Relaxed structures from a DFT study of these cases:
- an O vacancy near the interface of amorphous SiO2 on amorphous InGaZnO4 (model 2)
- an O vacancy with added 2 F near the interface of amorphous SiO2 on amorphous InGaZnO4 (model 2)

They can include metastable forms and reference structures, such as a clean host or a free molecule. Learned potentials proposed many of the starting structures, and made any amorphous part.

A periodic cell (F2Ga20In20O149Si35Zn20), relaxed in HSE06:
246
Lattice="11 0 0 0 11 0 0 0 26.7144" pbc="T T T"
O 3.488 9.089 0.046
In 10.988 9.056 0.042
O 6.96 1.446 0.132
In 8.351 5.756 0.063
Zn 9.01 1.17 0.212
O 7.213 3.944 0.541
Zn 10.703 3.531 0.604
O 6.668 6.904 0.694
Zn 5.877 0.141 0.918
O 6.801 9.471 0.879
O 9.741 10.564 0.972
Ga 2.539 10.53 1.085
Zn 2.679 7.586 1.186
O 9.756 7.857 1.281
Zn 2.343 2.561 1.722
O 3.974 6.285 1.677
O 4.231 0.018 1.769
O 9.51 2.413 1.758
O 1.47 9.17 1.79
O 0.997 4.063 2.002
O 9.067 5.35 2.041
O 1.636 0.852 2.144
In 8.5 9.25 2.233
Zn 10.725 6.58 2.305
Zn 10.554 0.741 2.432
In 7.901 3.451 2.583
In 5.737 6.676 2.574
O 3.55 3.359 2.916
O 1.507 6.837 2.925
In 2.87 5.267 3.155
O 6.619 2.034 3.376
O 7.482 7.667 3.405
Ga 4.578 10.285 3.456
O 8.928 10.818 3.529
O 6.774 5.096 3.619
Ga 1.671 8.596 3.619
O 3.569 8.772 3.693
In 0.068 3.593 3.783
Ga 8.503 6.006 3.785
O 6.372 10.222 3.763
Zn 4.817 2.42 3.992
O 0.149 1.629 4.215
Zn 1.911 0.81 4.258
O 10.084 6.755 4.349
Ga 7.367 0.695 4.428
O 9.16 4.078 4.36
O 4.469 6.28 4.386
O 3.874 0.64 4.485
O 0.93 10.002 4.602
O 1.57 4.629 5.009
Zn 10.064 0.079 5.143
Zn 6.94 8.715 5.088
Ga 5.759 5.173 5.316
Ga 3.766 7.736 5.438
O 4.58 3.684 5.54
O 1.838 7.803 5.503
O 8.623 1.359 5.658
In 0.324 6.321 5.955
O 5.065 9.036 5.951
Ga 2.793 3.615 6.081
O 6.728 6.766 6.06
O 8.339 9.593 6.131
O 2.341 1.819 6.218
O 6.174 0.995 6.267
In 9.014 3.263 6.397
O 7.051 4.255 6.407
In 4.33 0.076 6.501
Ga 1.103 9.486 6.457
O 0 10.985 6.886
O 9.59 5.335 6.981
O 4.097 6.676 6.995
O 2.721 9.875 7.23
Zn 7.862 0.412 7.319
Ga 0.861 1.527 7.332
Zn 6.169 2.725 7.306
O 10.873 3.062 7.35
Ga 7.812 5.858 7.272
Zn 5.665 7.782 7.453
O 10.893 8.392 7.518
Ga 9.055 8.854 7.62
O 2.876 4.072 7.846
O 1.251 6.151 7.862
O 8.036 2.299 8.179
Ga 3.057 5.906 8.263
O 8.24 7.403 8.369
Zn 0.005 4.695 8.488
O 4.405 0.605 8.589
O 8.328 10.112 8.831
Zn 3.272 2.477 8.878
O 1.628 1.3 9.003
O 5.355 3.085 9.033
O 7.184 5.286 8.978
O 5.445 8.754 9.023
In 3.56 9.656 9.123
Ga 0.619 7.623 9.173
O 2.498 7.756 9.581
O 10.506 6.271 9.749
O 4.148 5.758 9.786
Ga 8.485 2.637 9.93
Ga 5.683 4.694 9.86
Ga 8.674 6.043 9.871
F 0.774 3.672 10.106
Zn 9.714 10.507 10.141
O 9.871 1.428 10.21
In 5.277 1.316 10.378
Ga 0.644 1.838 10.412
In 6.959 8.95 10.375
O 0.061 9.065 10.465
O 9.095 4.264 10.584
O 3.561 2.487 10.87
O 3.358 10.447 11.004
O 7.18 2.043 11.125
Ga 3.666 7.021 11.136
O 8.059 7.191 11.201
O 5.985 10.609 11.404
O 6.033 4.85 11.646
O 8.575 9.796 11.653
O 5.329 7.836 11.784
In 1.518 9.925 11.754
O 0.834 0.946 11.998
Ga 3.226 3.764 12.048
Zn 10.307 4.694 12.025
O 2.99 5.613 12.317
O 2.728 8.171 12.341
F 1.357 3.567 12.43
In 9.674 8.133 12.369
In 7.608 0.47 12.506
O 10.756 6.409 12.686
In 4.403 9.632 12.698
In 6.773 6.47 12.767
Zn 6.324 3.452 12.966
Zn 1.484 6.915 13.193
O 4.342 3.597 13.491
O 0.317 9.086 13.451
O 6.349 1.673 13.699
In 0.482 1.981 13.742
O 10.006 3.459 13.656
O 9.194 0.674 13.836
O 7.745 4.766 13.794
O 2.498 10.449 13.767
O 8.192 7.666 13.923
O 5.538 10.332 14.265
In 3.74 5.308 14.362
O 5.398 6.578 14.438
Si 1.237 9.882 14.552
Si 8.896 4.066 14.696
O 1.966 2.823 14.841
Si 5.647 0.807 14.894
O 0.289 0.133 15.093
O 2.291 6.59 15.11
Si 9.626 10.99 15.211
O 4.254 1.449 15.392
Si 8.24 8.144 15.469
O 9.095 9.507 15.456
O 8.088 2.964 15.557
Si 3.157 2.519 15.836
O 9.729 4.914 15.828
Si 5.408 7.38 15.86
O 4.103 8.325 15.914
O 1.531 8.987 15.855
O 6.723 8.261 16.039
O 6.649 0.871 16.193
O 3.905 4.022 16.177
Si 2.582 7.812 16.163
O 9.262 0.844 16.518
Si 7.937 1.756 16.603
O 8.946 7.206 16.557
O 5.194 6.184 16.953
O 2.568 2.054 17.244
Si 9.362 5.777 17.152
Si 4.677 4.736 17.451
O 2.476 7.434 17.713
O 5.891 3.825 17.919
O 8.182 5.032 17.969
O 7.934 2.345 18.104
O 10.528 6.068 18.233
O 0.513 0.788 18.341
Si 1.789 1.787 18.594
Si 7.37 3.777 18.575
O 3.637 4.848 18.651
O 1.261 3.172 19.234
Si 2.515 7.873 19.269
O 9.82 9.733 19.279
O 2.956 9.405 19.481
Si 10.756 0.045 19.565
O 2.854 1.056 19.578
Si 10.812 6.501 19.776
O 1.06 7.516 19.842
O 3.569 6.996 20.102
O 7.346 3.833 20.178
Si 3.763 5.406 20.172
O 9.827 1.11 20.366
Si 2.548 10.688 20.385
O 9.63 7.386 20.46
O 0.103 5.121 20.587
Si 9.251 8.953 20.624
O 0.955 10.603 20.575
Si 1.209 3.933 20.659
O 5.222 5.202 20.753
O 2.631 4.631 21.009
O 7.663 9.027 20.971
Si 6.458 4.418 21.398
Si 9.345 0.559 21.815
O 0.956 2.785 21.764
O 9.803 9.955 21.835
O 3.243 10.768 21.816
O 7.729 0.51 21.914
Si 7.193 9.987 22.219
O 5.842 3.201 22.256
O 7.298 5.456 22.265
O 5.602 9.868 22.264
Si 4.367 10.64 22.948
O 10.001 1.484 22.955
Si 0.426 2.233 23.177
O 9.591 4.989 23.39
O 8.788 7.394 23.352
O 4.915 1.06 23.478
Si 8.232 5.872 23.512
Si 5.304 2.61 23.637
O 7.795 9.702 23.701
O 1.354 1.204 24.027
O 3.939 3.34 24.173
O 0.438 3.475 24.188
O 3.769 9.83 24.197
O 0.927 5.989 24.265
Si 8.842 8.652 24.37
Si 10.753 4.89 24.479
O 6.458 2.85 24.756
O 3.229 7.305 24.776
O 10.272 9.166 24.828
O 7.524 5.631 24.909
Si 3.967 8.662 25.29
Si 2.048 6.362 25.37
O 5.564 8.396 25.411
Si 1.183 1.277 25.651
Si 3.448 3.513 25.7
O 8.135 8.162 25.77
O 2.741 4.947 25.895
O 10.202 4.912 26.021
O 10.771 1.855 26.176
O 2.367 2.359 26.234
O 1.499 10.822 26.262
Si 6.35 2.908 26.374
Si 6.711 8.254 26.514
O 1.307 7.155 26.562
O 4.742 3.17 26.653

A periodic cell (F2Ga20In20O149Si35Zn20), relaxed in HSE06:
246
Lattice="11 0 0 0 11 0 0 0 26.7144" pbc="T T T"
O 3.484 9.11 0.028
In 10.994 9.082 0.036
O 6.973 1.466 0.139
In 8.351 5.775 0.051
Zn 9.019 1.199 0.211
O 7.22 3.964 0.54
Zn 10.718 3.558 0.605
O 6.655 6.916 0.681
Zn 5.893 0.154 0.917
O 6.817 9.486 0.867
O 9.748 10.592 0.967
Ga 2.55 10.549 1.078
Zn 2.687 7.606 1.183
O 9.767 7.89 1.278
Zn 2.356 2.583 1.728
O 3.984 6.306 1.677
O 4.243 0.035 1.758
O 9.53 2.435 1.756
O 1.484 9.192 1.79
O 1.015 4.087 1.998
O 9.083 5.378 2.023
O 1.649 0.872 2.133
In 8.515 9.285 2.234
Zn 10.746 6.612 2.287
Zn 10.572 0.765 2.431
In 7.926 3.478 2.579
In 5.749 6.702 2.57
O 3.567 3.377 2.92
O 1.524 6.862 2.922
In 2.888 5.291 3.157
O 6.648 2.056 3.359
O 7.497 7.693 3.393
Ga 4.604 10.308 3.446
O 8.972 10.839 3.543
O 6.799 5.122 3.61
Ga 1.698 8.627 3.618
O 3.601 8.792 3.676
O 6.405 10.249 3.724
In 0.101 3.632 3.793
Ga 8.523 6.036 3.769
Zn 4.849 2.437 3.979
O 0.196 1.667 4.208
Zn 1.945 0.839 4.252
O 10.1 6.792 4.329
Ga 7.395 0.72 4.42
O 9.188 4.115 4.354
O 4.503 6.303 4.389
O 3.895 0.659 4.475
O 0.963 10.042 4.607
O 1.615 4.655 4.997
Zn 6.958 8.754 5.064
Zn 10.126 0.162 5.159
Ga 5.8 5.2 5.308
Ga 3.795 7.767 5.43
O 4.633 3.697 5.534
O 1.875 7.84 5.481
O 8.655 1.399 5.642
In 0.345 6.382 5.928
O 5.094 9.071 5.939
Ga 2.84 3.639 6.078
O 6.783 6.803 6.052
O 8.321 9.64 6.139
O 6.195 1.02 6.202
O 2.423 1.835 6.267
In 9.05 3.295 6.395
O 7.084 4.301 6.413
In 4.331 0.117 6.509
Ga 1.136 9.532 6.459
O 0.067 0.043 6.918
O 9.615 5.379 6.98
O 4.126 6.724 6.993
Zn 6.171 2.741 7.218
Zn 7.872 0.451 7.293
O 10.932 3.093 7.293
Ga 7.854 5.908 7.279
O 2.75 9.872 7.26
Ga 0.946 1.572 7.414
Zn 5.712 7.813 7.416
O 10.895 8.402 7.432
Ga 9.085 8.894 7.596
O 2.929 4.182 7.805
O 1.253 6.215 7.821
O 8.065 2.33 8.154
Ga 3.066 6.005 8.277
Zn 0.04 4.739 8.435
O 8.255 7.471 8.415
O 4.641 0.379 8.583
O 8.405 10.175 8.819
O 5.337 3.053 8.946
Zn 3.244 2.743 9.026
O 7.242 5.304 8.982
O 1.76 1.411 9.082
Ga 0.634 7.647 9.119
O 5.49 8.552 9.102
In 3.657 9.564 9.122
O 2.561 7.652 9.541
Ga 5.728 4.664 9.738
O 10.52 6.314 9.747
F 1.024 3.778 9.848
O 4.151 5.657 9.815
Ga 8.558 2.615 9.901
Ga 8.719 6.027 9.923
Zn 9.868 10.579 10.082
O 10.02 1.51 10.164
In 7.125 8.941 10.237
In 5.329 1.231 10.326
O 0.219 9.156 10.266
Ga 0.772 2 10.527
O 9.103 4.252 10.614
O 7.244 1.936 11.037
O 3.721 2.493 10.963
O 3.418 10.369 11.005
Ga 3.607 6.941 11.158
O 7.991 7.118 11.256
O 6.056 10.479 11.377
O 5.862 4.655 11.615
O 8.707 9.743 11.569
In 1.54 9.895 11.722
Ga 4.018 3.961 11.935
O 5.222 7.705 11.876
O 0.845 0.853 11.996
F 0.887 3.374 12.109
Zn 10.274 4.624 12.108
O 3.029 5.488 12.337
O 2.624 8.09 12.305
In 7.641 0.391 12.426
In 9.57 8.073 12.482
In 4.424 9.55 12.681
In 6.651 6.426 12.794
O 10.669 6.365 12.754
Zn 6.468 3.398 13.218
Zn 1.369 6.971 13.248
O 0.28 9.014 13.463
O 6.337 1.543 13.649
In 0.52 1.961 13.701
O 4.565 3.65 13.661
O 9.162 0.62 13.78
O 9.987 3.397 13.793
O 7.787 4.781 13.752
O 2.479 10.364 13.767
O 8.076 7.67 13.974
O 5.47 10.25 14.301
In 3.57 5.234 14.415
O 5.318 6.489 14.496
Si 1.199 9.843 14.545
O 2.059 2.912 14.673
Si 8.877 4.07 14.752
Si 5.617 0.737 14.879
O 0.253 0.111 15.059
O 2.172 6.57 15.139
Si 9.585 10.993 15.177
O 4.237 1.419 15.389
Si 8.149 8.163 15.517
O 9.003 9.533 15.485
O 7.934 3.023 15.558
Si 3.134 2.503 15.783
O 9.671 4.928 15.888
Si 5.333 7.326 15.892
O 4.024 8.267 15.933
O 1.465 8.976 15.877
O 6.633 8.231 16.091
O 6.625 0.843 16.177
O 3.84 3.984 16.235
Si 2.499 7.787 16.192
O 9.245 0.926 16.436
Si 7.882 1.771 16.581
O 8.889 7.23 16.59
O 5.136 6.158 17.018
O 2.369 2.004 17.096
Si 9.298 5.806 17.2
Si 4.633 4.7 17.489
O 2.397 7.406 17.742
O 5.852 3.786 17.938
O 8.118 5.048 18.003
O 7.915 2.345 18.088
O 0.432 0.765 18.333
O 10.474 6.089 18.266
Si 1.721 1.756 18.523
Si 7.334 3.763 18.587
O 3.598 4.798 18.694
O 1.252 3.144 19.208
Si 2.478 7.845 19.298
O 9.802 9.703 19.311
O 2.831 1.016 19.452
O 2.932 9.374 19.498
Si 10.721 0.029 19.585
Si 10.781 6.483 19.815
O 1.033 7.492 19.898
O 3.542 6.965 20.114
O 7.32 3.805 20.188
Si 3.733 5.375 20.204
Si 2.539 10.697 20.349
O 9.792 1.093 20.384
O 9.605 7.364 20.512
Si 1.186 3.893 20.643
O 0.074 5.078 20.578
O 0.949 10.622 20.573
Si 9.234 8.935 20.663
O 5.195 5.181 20.78
O 2.595 4.6 21.031
O 7.646 9.019 20.997
Si 6.444 4.402 21.411
O 0.93 2.735 21.736
Si 9.325 0.55 21.84
O 3.259 10.841 21.765
O 7.71 0.503 21.936
O 9.793 9.947 21.86
Si 7.169 9.983 22.238
O 5.84 3.181 22.266
O 7.295 5.448 22.258
O 5.579 9.869 22.264
Si 4.345 10.654 22.932
O 9.986 1.478 22.975
Si 0.416 2.224 23.171
O 8.777 7.399 23.346
O 9.597 5.003 23.376
O 4.903 1.055 23.504
Si 8.23 5.873 23.504
Si 5.301 2.604 23.652
O 7.773 9.698 23.718
O 1.352 1.207 24.025
O 3.941 3.349 24.177
O 0.446 3.487 24.155
O 3.727 9.818 24.156
O 0.934 5.999 24.262
Si 8.835 8.651 24.371
Si 10.759 4.898 24.466
O 6.458 2.852 24.762
O 3.24 7.303 24.779
O 10.263 9.172 24.824
O 7.523 5.624 24.898
Si 3.962 8.676 25.273
Si 2.051 6.37 25.372
O 5.564 8.435 25.399
Si 1.185 1.291 25.65
Si 3.451 3.524 25.705
O 8.135 8.145 25.767
O 2.738 4.954 25.9
O 10.204 4.919 26.005
O 10.777 1.881 26.165
O 2.373 2.365 26.23
O 1.493 10.834 26.261
Si 6.355 2.923 26.381
Si 6.708 8.268 26.506
O 1.311 7.17 26.56
O 4.747 3.185 26.658
